Relaxed structures: Fm-3m Ir(111) on P3121 GeO2(10-10)

4 cells of Ir(111) on 1 of GeO2(10-10), with [1-21] along [1-210]; the film is strained by +5.0% and +4.3% in the plane and −2.1% along its normal. The learned potential PET-MAD placed the film on the substrate, for up to three pairs of terminations. DFT then relaxed up to 6 Å on each side of the interface, with the rest of the substrate held and the rest of the film rigid, and the same atoms of each slab alone.

The interface (Ge15Ir24O30), relaxed in r2SCAN+rVV10:
69
Lattice="4.9275 0 0 0 5.6507 0 0 0 46.08" pbc="T T F"
O 3.441 0.476 6.918
O 3.991 3.279 6.883
Ge 4.143 1.817 7.82
Ge 3.369 4.616 7.806
O 0.864 1.375 8.169
O 1.721 4.321 8.298
Ge 0.915 5.577 9.184
O 4.221 4.967 9.339
O 3.461 2.227 9.359
O 1.617 0.401 10.69
Ge 2.655 1.804 10.841
O 1.708 3.222 11.188
O 3.76 1.395 12.143
O 4.369 4.255 12.495
Ge 1.1 3.767 12.729
Ge 3.564 0 13.186
O 1.905 5.162 13.42
O 1.296 2.372 13.772
O 4.19 0.488 14.739
Ge 0.264 1.884 15.091
O 4.19 3.279 15.443
O 1.296 1.395 16.41
O 1.905 4.255 16.762
Ge 3.564 3.767 16.996
Ge 1.1 0 17.453
O 4.369 5.162 17.687
O 3.76 2.372 18.039
O 1.726 0.488 19.007
Ge 2.727 1.884 19.358
O 1.726 3.279 19.71
O 3.76 1.395 20.678
O 4.369 4.255 21.029
Ge 1.1 3.767 21.264
Ge 3.564 0.002 21.718
O 1.913 5.149 21.966
O 1.297 2.361 22.286
O 4.173 0.498 23.277
Ge 0.309 1.841 23.626
O 4.278 3.296 23.976
O 1.466 1.234 24.784
Ge 3.727 3.718 25.576
O 2.034 4.185 25.786
Ge 1.34 0.197 26.2
O 4.524 5.168 26.281
O 4.16 2.29 26.46
Ir 1.773 0.849 28.443
Ir 4.225 2.282 28.434
Ir 1.795 3.671 28.433
Ir 4.256 5.121 28.429
Ir 3.446 0.875 30.525
Ir 0.935 2.31 30.517
Ir 3.424 3.69 30.519
Ir 0.954 5.079 30.543
Ir 0.16 0.865 32.693
Ir 2.601 2.275 32.704
Ir 0.117 3.7 32.703
Ir 2.593 5.1 32.699
Ir 1.768 0.865 34.875
Ir 4.232 2.277 34.875
Ir 1.768 3.69 34.875
Ir 4.232 5.103 34.875
Ir 3.409 0.865 37.039
Ir 0.946 2.277 37.039
Ir 3.409 3.69 37.039
Ir 0.946 5.103 37.039
Ir 0.119 0.863 39.132
Ir 2.582 2.276 39.132
Ir 0.119 3.688 39.132
Ir 2.582 5.101 39.132

The strained slab of Fm-3m Ir(111) alone (Ir24), relaxed in r2SCAN+rVV10:
24
Lattice="4.9275 0 0 0 5.6507 0 0 0 24" pbc="T T F"
Ir 1.786 0.864 6.668
Ir 4.25 2.277 6.668
Ir 1.786 3.689 6.668
Ir 4.25 5.102 6.668
Ir 3.409 0.864 8.766
Ir 0.945 2.277 8.766
Ir 3.409 3.689 8.766
Ir 0.945 5.102 8.766
Ir 0.132 0.864 10.917
Ir 2.596 2.277 10.917
Ir 0.132 3.689 10.917
Ir 2.596 5.102 10.917
Ir 1.766 0.865 13.098
Ir 4.23 2.277 13.098
Ir 1.766 3.69 13.098
Ir 4.23 5.103 13.098
Ir 3.407 0.865 15.262
Ir 0.944 2.278 15.262
Ir 3.407 3.69 15.262
Ir 0.944 5.103 15.262
Ir 0.116 0.863 17.355
Ir 2.58 2.276 17.355
Ir 0.116 3.689 17.355
Ir 2.58 5.101 17.355
